Relaxed structures from a DFT study of these cases:
- an N vacancy with added 2 H near the interface of SiO2 on GaN(1-100)
- an N vacancy near the interface of SiO2 on GaN(1-100)

They can include metastable forms and reference structures, such as a clean host or a free molecule. Learned potentials proposed many of the starting structures, and made any amorphous part.

A periodic cell (Ga80H6N79O70Si35, charge +1), relaxed in r2SCAN:
270
Lattice="12.7344 0 0 0 10.3688 0 -0.7418 0.9081 25.2844" pbc="T T T"
N 10.87 4.721 0.515
Ga 10.894 2.747 0.619
Ga 1.394 2.805 0.639
N 1.378 4.761 0.643
N 4.569 4.845 0.587
Ga 10.928 7.951 0.634
Ga 1.389 8.054 0.6
N 10.843 9.907 0.641
N 1.457 10.039 0.57
N 7.706 4.634 0.707
Ga 7.739 8.025 0.666
Ga 4.542 8.062 0.745
Ga 4.589 2.891 0.76
N 4.617 10.019 0.787
Ga 7.727 2.714 0.924
N 7.694 9.987 0.881
Ga 12.518 0.254 1.471
Ga 12.483 5.446 1.483
Ga 2.963 5.492 1.549
N 2.975 2.248 1.641
N 12.514 2.203 1.557
Ga 6.152 5.444 1.626
Ga 9.315 5.389 1.579
N 9.337 7.333 1.616
N 2.925 7.432 1.641
N 6.151 7.385 1.642
N 12.543 7.397 1.576
Ga 9.335 0.227 1.708
Ga 2.983 0.297 1.651
N 9.388 2.17 1.726
Ga 6.14 0.279 1.798
N 6.102 2.218 1.802
N 12.505 4.809 3.348
Ga 12.512 2.848 3.392
N 2.968 4.833 3.397
N 9.337 4.797 3.433
Ga 9.345 8.002 3.443
Ga 12.526 8.038 3.401
N 12.523 9.999 3.351
Ga 9.362 2.846 3.51
Ga 2.963 2.878 3.459
N 6.146 4.824 3.467
Ga 2.944 8.049 3.461
Ga 6.155 8.026 3.474
N 2.963 10.006 3.463
N 9.345 9.955 3.511
Ga 6.142 2.876 3.57
N 6.146 9.972 3.575
Ga 1.352 0.28 4.331
Ga 10.959 0.256 4.349
Ga 1.357 5.459 4.306
Ga 10.943 5.451 4.327
Ga 4.538 0.278 4.412
Ga 7.76 0.258 4.42
N 1.359 2.234 4.35
N 4.531 2.23 4.423
N 7.762 2.215 4.428
N 10.96 2.211 4.39
Ga 4.541 5.471 4.358
Ga 7.753 5.453 4.368
N 1.356 7.409 4.376
N 4.543 7.414 4.382
N 7.753 7.396 4.391
N 10.952 7.399 4.365
Ga 1.364 2.873 6.18
Ga 4.551 2.878 6.231
Ga 7.759 2.869 6.24
Ga 10.939 2.868 6.207
N 1.367 4.829 6.162
N 4.56 4.83 6.201
N 7.754 4.822 6.212
N 10.935 4.824 6.181
Ga 1.37 8.06 6.199
Ga 4.556 8.059 6.209
Ga 7.752 8.053 6.216
Ga 10.949 8.053 6.195
N 1.365 10.013 6.176
N 4.55 10.006 6.231
N 7.754 10 6.246
N 10.945 10.003 6.196
Ga -0.209 0.281 7.114
Ga 2.95 0.289 7.105
Ga 6.148 0.28 7.122
Ga 9.357 0.283 7.118
N 2.951 2.241 7.111
N 6.157 2.237 7.139
N 12.52 2.236 7.124
Ga 2.957 5.472 7.088
Ga 6.156 5.471 7.106
Ga 9.351 5.465 7.108
Ga 12.522 5.474 7.094
N 2.962 7.422 7.128
N 6.15 7.42 7.141
N 9.357 7.415 7.124
N 9.352 2.239 7.157
N -0.204 7.423 7.161
Ga -0.22 2.885 8.94
Ga 2.965 2.884 8.928
N -0.213 4.845 8.946
N 2.969 4.839 8.928
Ga 2.981 8.087 8.947
Ga 9.356 8.085 8.933
N 2.961 10.026 8.928
Ga 6.161 2.883 8.959
Ga 9.339 2.882 8.987
N 6.164 4.839 8.955
N 9.348 4.838 8.968
Ga -0.181 8.083 8.992
Ga 6.145 8.074 8.967
N -0.211 10.022 8.953
N 6.147 10.017 8.952
N 9.346 10.031 8.955
N 1.372 2.244 9.821
N 4.566 2.239 9.843
Ga 1.387 5.5 9.835
Ga 4.558 5.492 9.836
Ga 7.734 10.676 9.843
N 7.738 2.267 9.933
N 10.933 2.269 9.907
Ga 7.748 5.47 9.854
Ga 10.945 5.473 9.857
N 1.43 7.443 9.943
N 4.546 7.442 9.927
N 7.773 7.42 9.864
N 10.938 7.423 9.909
Ga 4.542 10.649 9.857
Ga 1.378 10.655 9.884
Ga 10.951 10.679 9.879
Ga 1.364 2.879 11.613
Ga 4.552 2.893 11.641
N 4.572 4.853 11.649
Ga 7.736 8.122 11.642
N 1.381 4.884 11.653
Ga 10.859 8.18 11.66
N 1.43 10.023 11.679
N 4.532 10.023 11.677
N 7.702 10.046 11.661
N 10.911 10.05 11.686
Ga 10.964 2.845 11.752
Ga 7.707 2.874 11.788
N 7.768 4.838 11.753
N 10.918 4.862 11.755
Ga 4.569 8.095 11.774
Ga 1.603 8.157 11.753
N 2.955 2.301 12.508
Ga 9.336 5.6 12.474
O -0.106 7.422 12.456
N -0.166 2.248 12.607
N 9.333 2.228 12.626
Ga 6.123 5.431 12.642
Ga 2.984 5.467 12.594
N 6.213 7.383 12.57
Ga 6.104 10.608 12.642
Ga 9.321 10.658 12.562
N 6.095 2.202 12.721
Ga -0.174 5.308 12.661
N 9.346 7.506 12.742
Ga 2.953 10.688 12.677
N 3.043 7.426 13.018
Ga -0.166 10.396 13.048
H -0.133 7.934 13.312
H 9.366 2.472 13.618
H 11.545 6.549 13.965
Si 2.902 2.947 14.146
O 2.915 4.539 14.121
Si 0.033 2.821 14.232
O 6.103 4.458 14.183
Si 6.213 8.006 14.216
O 5.96 9.58 14.154
O 9.065 9.89 14.179
H 2.933 10.351 14.155
Si 5.785 2.896 14.339
O -0.146 4.43 14.251
Si 9.054 8.318 14.362
O 1.513 2.396 14.777
O 4.285 2.457 14.814
Si 3.484 7.521 14.832
O 5.054 7.064 14.856
O 7.656 7.659 14.866
O 11.612 2.072 15.098
O 10.048 5.291 15.312
Si 11.052 6.569 15.32
O 10.181 7.915 15.429
O 6.666 2.179 15.462
O 3.62 8.932 15.653
O 2.583 6.553 15.78
O 12.229 6.673 16.364
O 8.197 3.931 16.454
Si 11.495 2.112 16.709
Si 9.62 4.569 16.726
Si 7.359 2.609 16.846
O 10.681 3.443 17.098
O 8.221 1.303 17.174
O 0.239 2.283 17.304
Si 3.851 9.092 17.27
O 10.761 0.83 17.359
Si 2.698 6.353 17.419
O 0.378 8.939 17.575
O 2.718 10.176 17.686
Si -0.042 7.383 17.753
O 3.326 4.957 17.94
O 9.647 5.687 17.856
O 3.635 7.593 17.878
O 5.244 9.562 17.97
O 6.488 3.054 18.116
O 1.242 6.47 18.119
Si 9.369 0.885 18.206
Si 1.398 9.777 18.532
O 11.467 7.337 18.788
O 9.033 9.829 18.829
Si 0.534 2.258 18.897
O 1.752 3.219 19.183
Si 10.147 6.487 19.165
O 0.803 0.708 19.258
O 9.454 2.06 19.329
Si 3.13 4.006 19.257
O 4.289 2.906 19.374
Si 5.849 2.573 19.523
O 8.879 7.373 19.579
Si 5.584 9.858 19.559
O 6.101 1.004 19.693
O 11.993 2.807 19.711
O 1.854 8.736 19.66
Si 8.476 8.869 20.005
O 6.853 8.973 20.092
Si 10.659 2.232 20.412
O 10.601 5.516 20.36
O 4.219 9.726 20.447
O 3.1 4.849 20.627
O 6.492 3.266 20.84
Si 2.949 8.77 20.842
O 11.003 11.116 20.89
O 3.636 7.349 21.007
O 5.565 5.667 21.157
O 8.267 5.105 21.344
O 9.308 9.18 21.371
Si 3.983 5.878 21.477
O 10.171 3.246 21.564
Si 6.742 4.654 21.626
Si 9.844 4.83 21.607
O 12.008 8.878 21.847
Si 10.707 9.861 21.854
O 2.035 9.116 22.111
Si 0.571 9.24 22.794
O 10.406 5.48 22.995
O 3.556 5.738 23.05
O 0.325 10.837 23.082
O 6.626 4.663 23.242
O 10.573 10.481 23.331
O 2.631 0.897 23.804
O 8.223 11.049 23.801
O 8.286 6.573 23.933
O 5.435 11.081 23.856
O 5.641 6.862 24.116
Si 1.091 1.28 24.222
Si 9.877 6.417 24.208
O 0.567 8.396 24.165
Si 9.741 1.069 24.289
O 0.769 2.843 24.326
Si 6.892 5.875 24.267
Si 4.046 6.617 24.314
O 10.062 2.637 24.381
O 10.439 7.896 24.369
H 7.09 8.737 24.444
Si 6.867 1.169 24.522
Si 4.032 1.311 24.462
O 4.081 2.906 24.504
O 3.456 8.088 24.465
O 6.977 2.738 24.657
H 0.65 6.028 24.967

A periodic cell (Ga80H6N79O70Si35, charge -3), relaxed in r2SCAN:
270
Lattice="12.7344 0 0 0 10.3688 0 -0.7418 0.9081 25.2844" pbc="T T T"
N 10.888 4.708 0.396
Ga 10.908 2.735 0.586
N 1.398 4.756 0.646
N 4.58 4.857 0.608
Ga 10.931 7.937 0.644
Ga 1.394 8.05 0.618
N 10.851 9.893 0.618
N 1.476 10.04 0.572
Ga 1.405 2.803 0.668
N 7.712 4.621 0.679
Ga 7.741 8.025 0.681
Ga 4.6 2.897 0.796
Ga 4.551 8.076 0.804
N 4.629 10.033 0.801
Ga 7.741 2.709 0.94
N 7.702 9.995 0.878
Ga 12.525 0.241 1.49
N 12.516 2.192 1.55
Ga 12.484 5.425 1.473
Ga 9.341 5.37 1.554
Ga 2.967 5.485 1.592
N 9.338 7.319 1.604
N 12.547 7.382 1.568
Ga 9.352 0.216 1.718
Ga 2.991 0.293 1.688
N 2.986 2.243 1.66
N 9.41 2.16 1.713
Ga 6.173 5.438 1.657
N 2.926 7.429 1.659
N 6.163 7.382 1.661
Ga 6.153 0.277 1.829
N 6.119 2.216 1.816
N 12.507 4.784 3.335
Ga 12.514 2.824 3.408
N 2.976 4.811 3.419
N 9.347 4.775 3.409
Ga 12.528 8.008 3.418
N 12.528 9.971 3.354
Ga 9.375 2.825 3.52
Ga 2.968 2.857 3.496
N 6.157 4.804 3.48
Ga 2.942 8.026 3.501
Ga 6.157 8.004 3.511
Ga 9.345 7.974 3.455
N 9.349 9.931 3.509
N 2.968 9.982 3.483
Ga 6.152 2.857 3.603
N 6.148 9.952 3.59
Ga 1.353 5.426 4.337
Ga 10.947 5.419 4.342
Ga 1.351 0.246 4.367
Ga 7.767 0.233 4.447
Ga 10.963 0.225 4.373
N 1.36 2.201 4.362
N 4.541 2.201 4.441
N 7.776 2.189 4.437
N 10.965 2.181 4.398
Ga 4.551 5.443 4.396
Ga 7.769 5.424 4.392
N 1.355 7.378 4.395
N 4.545 7.388 4.408
N 7.755 7.368 4.399
N 10.949 7.369 4.364
Ga 4.54 0.248 4.453
Ga 1.366 2.829 6.211
Ga 10.943 2.834 6.231
N 1.368 4.784 6.182
N 4.573 4.789 6.224
N 7.764 4.789 6.229
N 10.935 4.787 6.191
Ga 1.365 8.008 6.243
Ga 7.738 8.014 6.24
Ga 10.94 8.011 6.213
N 1.362 9.965 6.203
N 10.939 9.965 6.209
Ga 4.557 2.838 6.266
Ga 7.767 2.838 6.269
Ga 4.546 8.013 6.261
N 4.544 9.963 6.263
N 7.747 9.966 6.263
N 2.956 2.178 7.129
N 12.52 2.187 7.144
Ga 2.962 5.422 7.123
Ga 12.519 5.424 7.14
N 9.338 7.379 7.121
Ga 9.351 10.62 7.143
N 6.166 2.195 7.164
N 9.358 2.206 7.181
Ga 6.169 5.428 7.156
Ga 9.359 5.428 7.155
N 2.958 7.372 7.176
N 6.144 7.379 7.175
N 12.514 7.374 7.165
Ga 2.942 10.595 7.159
Ga 6.143 10.607 7.162
Ga 12.52 10.601 7.15
N 2.99 4.761 8.94
Ga 9.318 8.041 8.938
Ga -0.21 2.836 8.974
Ga 2.967 2.808 8.956
Ga 6.171 2.846 8.995
Ga 9.349 2.866 9.021
N -0.217 4.787 8.98
N 6.192 4.798 9
N 9.364 4.809 9.008
Ga -0.219 8.001 9.023
Ga 2.945 7.992 9.045
Ga 6.122 8.014 9.025
N 2.95 9.938 8.983
N -0.241 9.956 8.98
N 6.133 9.965 8.985
N 9.325 10 8.974
N 1.377 2.105 9.827
N 4.575 2.164 9.864
N 10.942 2.258 9.947
Ga 1.4 5.409 9.877
Ga 4.567 5.421 9.88
N 7.751 7.387 9.899
N 10.867 7.394 9.871
Ga 1.359 10.509 9.935
Ga 4.532 10.572 9.909
Ga 7.719 10.644 9.873
Ga 10.92 10.674 9.875
N 7.749 2.234 9.964
Ga 7.786 5.434 9.95
Ga 10.952 5.447 9.967
N 1.371 7.348 9.965
N 4.537 7.371 10.004
Ga 1.43 2.767 11.607
N 1.518 4.674 11.635
Ga 10.784 8.159 11.645
Ga 4.568 2.824 11.66
N 4.628 4.775 11.684
Ga 7.76 8.066 11.693
N 1.35 9.8 11.748
N 4.52 9.933 11.73
N 7.691 10.014 11.681
N 10.847 10.085 11.692
Ga 7.739 2.897 11.81
Ga 11.014 2.921 11.796
N 7.859 4.837 11.832
N 11.039 4.902 11.85
Ga 4.564 7.997 11.883
Ga 1.24 7.769 11.978
H 12.198 7.852 12.169
N 2.992 2.134 12.529
N -0.127 2.065 12.603
Ga 9.273 10.7 12.579
N 6.122 2.157 12.733
N 9.368 2.256 12.655
Ga 3.04 5.397 12.659
Ga 6.189 5.394 12.661
N 6.262 7.345 12.673
Ga -0.235 10.429 12.66
Ga 2.915 10.503 12.708
Ga 6.101 10.559 12.666
Ga 0.09 5.477 12.754
Ga 9.453 5.523 12.84
N 9.321 7.519 12.764
N 3.282 7.29 13.21
H 9.371 2.531 13.638
H 11.836 6.875 13.824
Si 2.935 2.803 14.149
Si 0.1 2.711 14.204
O -0.11 4.288 14.194
O 2.921 4.392 14.151
O 6.011 4.433 14.207
O -0.276 9.344 14.187
O 6.023 9.565 14.208
O 9.083 9.927 14.195
H 2.831 10.212 14.194
Si 5.787 2.857 14.323
Si 6.338 7.997 14.307
Si 9.142 8.338 14.353
O 9.497 5.133 14.648
O 1.556 2.24 14.795
O 4.322 2.331 14.838
Si 11.887 7.985 14.807
Si 3.685 7.434 14.924
O 7.784 7.714 14.981
O 11.725 1.874 15.058
O 5.273 7.093 15.121
O 6.741 2.221 15.437
O 10.36 8.033 15.358
O 3.677 8.899 15.717
O 2.84 6.454 15.921
O -0.018 7.345 16.026
Si 9.431 4.748 16.195
Si 11.412 2.284 16.575
O 10.416 3.518 16.564
O 7.972 4.192 16.616
Si 7.31 2.751 16.837
O 8.255 1.5 17.173
O 0.062 2.726 17.277
O 9.788 5.867 17.316
Si 3.917 9.18 17.294
O 10.806 1.04 17.417
Si 2.8 6.459 17.544
Si 0.091 7.637 17.601
O 0.4 9.228 17.685
O 2.828 10.33 17.677
O 3.657 7.749 18.028
O 5.309 9.653 18.015
O 6.297 2.976 18.066
O 1.285 6.654 18.095
Si 9.386 1.066 18.192
O 3.454 5.139 18.215
O 11.514 7.375 18.491
Si 1.485 10.056 18.532
Si 10.154 6.535 18.727
Si 0.446 2.56 18.829
O 9.067 9.989 18.77
O 0.892 1.046 19.126
O 1.621 3.568 19.149
O 8.917 7.467 19.193
O 4.122 2.788 19.343
O 9.418 2.202 19.352
Si 3.116 4.043 19.361
Si 5.716 2.571 19.504
Si 5.65 9.861 19.61
O 1.869 9.073 19.726
O 6.044 1.039 19.849
O 11.94 2.967 19.759
Si 8.579 8.897 19.841
O 10.439 5.549 19.997
O 6.968 9.01 20.055
Si 10.612 2.368 20.435
O 4.355 9.547 20.556
O 6.327 3.443 20.731
O 10.967 0.879 20.915
O 3.198 4.64 20.85
O 3.3 7.213 20.861
Si 2.949 8.771 20.861
O 8.168 5.273 21.18
O 5.502 5.874 21.209
O 9.455 9.105 21.203
Si 9.765 5.025 21.377
O 10.09 3.438 21.519
Si 3.903 5.902 21.53
Si 6.671 4.793 21.55
O 12.09 8.965 21.777
Si 10.754 9.902 21.789
O 2.101 9.108 22.181
O 10.365 5.727 22.73
Si 0.609 9.274 22.805
O 3.485 5.835 23.096
O 0.348 10.866 23.09
O 6.643 4.674 23.164
O 10.547 10.453 23.28
O 2.65 0.921 23.807
O 8.219 11.054 23.788
O 8.265 6.575 23.883
O 5.441 11.106 23.856
Si 9.869 6.46 24.11
O 5.636 6.84 24.096
Si 1.112 1.296 24.248
Si 6.89 5.856 24.247
O 0.549 8.416 24.159
Si 9.749 1.045 24.275
O 10.092 2.61 24.34
O 0.789 2.859 24.334
O 10.406 7.939 24.333
Si 4.047 6.653 24.369
Si 6.875 1.185 24.531
Si 4.044 1.328 24.488
O 4.09 2.924 24.523
O 3.495 8.138 24.498
H 7.052 8.74 24.453
O 6.986 2.757 24.648
H 0.685 6.016 24.969

A periodic cell (Ga80H6N79O70Si35, charge -2, net moment 1 μB), relaxed in r2SCAN:
270
Lattice="12.7344 0 0 0 10.3688 0 -0.7418 0.9081 25.2844" pbc="T T T"
N 10.89 4.709 0.411
Ga 10.908 2.735 0.591
N 4.577 4.855 0.616
Ga 10.933 7.939 0.645
Ga 1.395 8.05 0.617
N 10.853 9.894 0.627
N 1.473 10.04 0.583
Ga 1.406 2.803 0.674
N 7.712 4.621 0.688
N 1.397 4.756 0.655
Ga 7.742 8.025 0.681
Ga 4.598 2.897 0.798
Ga 4.551 8.075 0.803
N 4.627 10.03 0.81
Ga 7.739 2.709 0.942
N 7.702 9.995 0.885
Ga 12.524 0.243 1.492
Ga 12.485 5.428 1.475
N 12.516 2.193 1.559
Ga 9.339 5.371 1.553
Ga 2.968 5.487 1.593
N 9.34 7.32 1.61
N 12.548 7.383 1.575
Ga 9.351 0.218 1.718
Ga 2.99 0.293 1.69
N 2.986 2.243 1.667
N 9.41 2.162 1.718
Ga 6.172 5.438 1.655
N 2.925 7.43 1.665
N 6.163 7.382 1.665
Ga 6.153 0.277 1.83
N 6.117 2.216 1.82
N 12.506 4.788 3.339
Ga 12.514 2.827 3.411
N 2.975 4.814 3.423
N 9.347 4.779 3.412
Ga 12.529 8.011 3.42
N 12.528 9.975 3.359
Ga 9.375 2.828 3.521
Ga 2.969 2.859 3.498
N 6.157 4.807 3.482
Ga 2.942 8.029 3.502
Ga 6.157 8.007 3.511
Ga 9.346 7.977 3.456
N 9.35 9.934 3.512
N 2.967 9.986 3.487
Ga 6.152 2.859 3.603
N 6.148 9.955 3.594
Ga 1.354 5.43 4.338
Ga 10.947 5.424 4.344
Ga 7.768 0.236 4.446
Ga 10.963 0.229 4.375
Ga 1.352 0.25 4.369
N 1.36 2.205 4.365
N 4.541 2.205 4.444
N 7.777 2.193 4.438
N 10.965 2.185 4.401
Ga 4.552 5.446 4.396
Ga 7.769 5.428 4.392
N 1.354 7.381 4.398
N 4.545 7.391 4.409
N 7.755 7.372 4.4
N 10.95 7.373 4.367
Ga 4.54 0.252 4.454
Ga 1.366 2.833 6.213
Ga 10.944 2.838 6.234
N 1.368 4.787 6.181
N 4.573 4.793 6.223
N 7.765 4.792 6.227
N 10.936 4.791 6.191
Ga 1.365 8.012 6.245
Ga 7.739 8.019 6.24
Ga 10.942 8.015 6.216
N 1.362 9.969 6.203
N 10.941 9.97 6.21
Ga 4.557 2.842 6.268
Ga 7.768 2.841 6.269
Ga 4.547 8.017 6.261
N 4.544 9.967 6.263
N 7.749 9.97 6.261
N 2.956 2.183 7.128
N 12.521 2.19 7.144
Ga 2.962 5.425 7.123
Ga 12.52 5.428 7.142
N 9.339 7.383 7.118
Ga 9.352 10.623 7.143
N 6.166 2.199 7.161
N 9.359 2.209 7.179
Ga 6.17 5.432 7.155
Ga 9.36 5.432 7.156
N 2.958 7.376 7.173
N 6.145 7.383 7.171
N 12.515 7.378 7.166
Ga 2.942 10.599 7.16
Ga 6.144 10.611 7.161
Ga 12.522 10.604 7.153
N 2.99 4.764 8.936
Ga 9.321 8.044 8.938
Ga -0.209 2.838 8.976
Ga 2.967 2.811 8.959
Ga 6.172 2.849 8.994
Ga 9.351 2.869 9.023
N -0.216 4.789 8.977
N 6.194 4.801 8.994
N 9.366 4.812 9.004
Ga -0.216 8.003 9.03
Ga 2.945 7.995 9.045
Ga 6.124 8.017 9.023
N 2.951 9.941 8.979
N -0.239 9.958 8.979
N 6.135 9.968 8.98
N 9.328 10.003 8.97
N 1.378 2.107 9.824
N 4.576 2.168 9.859
N 10.943 2.259 9.945
Ga 1.4 5.412 9.879
Ga 4.568 5.423 9.878
Ga 7.788 5.437 9.949
N 7.752 7.39 9.891
N 10.868 7.395 9.867
Ga 1.361 10.51 9.938
Ga 4.534 10.576 9.907
Ga 7.721 10.647 9.871
Ga 10.923 10.675 9.878
N 7.751 2.237 9.958
Ga 10.953 5.449 9.969
N 1.374 7.349 9.965
N 4.539 7.374 9.995
Ga 1.431 2.768 11.609
N 1.517 4.676 11.632
Ga 10.787 8.157 11.648
Ga 4.569 2.825 11.66
N 4.629 4.776 11.677
Ga 7.761 8.068 11.689
N 1.354 9.8 11.746
N 4.522 9.935 11.722
N 7.694 10.016 11.675
N 10.849 10.083 11.689
Ga 7.741 2.897 11.81
Ga 11.017 2.921 11.8
N 7.859 4.838 11.823
N 11.04 4.901 11.845
Ga 4.567 8.001 11.879
Ga 1.252 7.769 11.994
H 12.202 7.84 12.156
N 2.994 2.134 12.524
N -0.125 2.062 12.598
Ga 9.276 10.7 12.579
N 6.125 2.159 12.725
N 9.369 2.256 12.65
Ga 3.042 5.395 12.656
Ga 6.191 5.396 12.658
N 6.261 7.346 12.66
Ga -0.233 10.425 12.661
Ga 2.919 10.505 12.707
Ga 6.104 10.561 12.662
Ga 0.093 5.478 12.762
Ga 9.453 5.523 12.841
N 9.319 7.519 12.755
N 3.27 7.296 13.193
H 9.372 2.53 13.635
H 11.827 6.866 13.814
Si 2.938 2.803 14.147
O 2.922 4.392 14.145
Si 0.101 2.705 14.206
O -0.114 4.281 14.188
O 6.015 4.433 14.197
O -0.268 9.324 14.172
O 6.021 9.563 14.197
O 9.08 9.924 14.189
H 2.837 10.208 14.192
Si 5.792 2.857 14.322
Si 6.334 7.995 14.299
Si 9.139 8.335 14.349
O 9.489 5.138 14.642
O 1.559 2.237 14.789
O 4.326 2.329 14.829
Si 11.886 7.973 14.805
Si 3.677 7.437 14.918
O 7.78 7.709 14.969
O 11.73 1.86 15.053
O 5.264 7.085 15.095
O 10.358 8.027 15.349
O 6.745 2.22 15.432
O 3.681 8.898 15.711
O 2.835 6.454 15.91
O -0.022 7.33 16.02
Si 9.425 4.745 16.191
O 10.404 3.505 16.536
Si 11.406 2.276 16.57
O 7.965 4.192 16.608
Si 7.309 2.75 16.838
O 8.252 1.498 17.175
O 0.049 2.732 17.274
O 9.791 5.855 17.317
Si 3.916 9.177 17.293
O 10.8 1.033 17.411
Si 2.799 6.452 17.536
Si 0.091 7.625 17.596
O 0.405 9.215 17.672
O 2.826 10.325 17.673
O 3.654 7.742 18.019
O 5.308 9.649 18.014
O 6.296 2.978 18.066
O 1.284 6.641 18.087
Si 9.383 1.063 18.193
O 3.455 5.132 18.204
O 11.514 7.368 18.487
Si 1.481 10.049 18.525
Si 10.154 6.531 18.727
Si 0.442 2.555 18.825
O 9.065 9.99 18.777
O 0.878 1.036 19.113
O 1.626 3.554 19.139
O 8.918 7.465 19.19
O 9.423 2.204 19.348
O 4.128 2.789 19.352
Si 3.116 4.04 19.356
Si 5.72 2.57 19.507
Si 5.649 9.86 19.608
O 1.864 9.069 19.723
O 6.049 1.036 19.847
O 11.945 2.964 19.766
Si 8.575 8.893 19.842
O 10.438 5.55 20.003
O 6.965 9.005 20.056
Si 10.613 2.368 20.436
O 4.351 9.553 20.553
O 6.336 3.439 20.736
O 3.188 4.646 20.843
O 10.96 0.88 20.925
O 3.301 7.219 20.873
Si 2.947 8.776 20.859
O 8.169 5.279 21.194
O 5.5 5.869 21.217
O 9.451 9.098 21.208
Si 9.765 5.023 21.38
O 10.089 3.437 21.523
Si 3.899 5.901 21.528
Si 6.672 4.791 21.553
O 12.086 8.963 21.784
Si 10.748 9.899 21.79
O 2.098 9.117 22.181
O 10.363 5.719 22.743
Si 0.608 9.274 22.804
O 3.488 5.828 23.1
O 0.34 10.865 23.102
O 6.645 4.677 23.172
O 10.545 10.444 23.289
O 2.645 0.917 23.821
O 8.22 11.054 23.8
O 8.267 6.581 23.905
O 5.439 11.101 23.867
Si 9.871 6.459 24.114
O 5.636 6.844 24.115
O 0.551 8.417 24.164
Si 9.753 1.044 24.276
Si 1.107 1.295 24.253
O 0.787 2.858 24.346
Si 6.889 5.858 24.251
O 10.417 7.933 24.346
O 10.097 2.609 24.351
Si 4.045 6.65 24.368
Si 6.874 1.185 24.535
Si 4.042 1.325 24.492
O 4.089 2.921 24.53
O 3.487 8.132 24.506
H 7.058 8.742 24.455
O 6.983 2.757 24.654
H 0.684 6.013 24.977
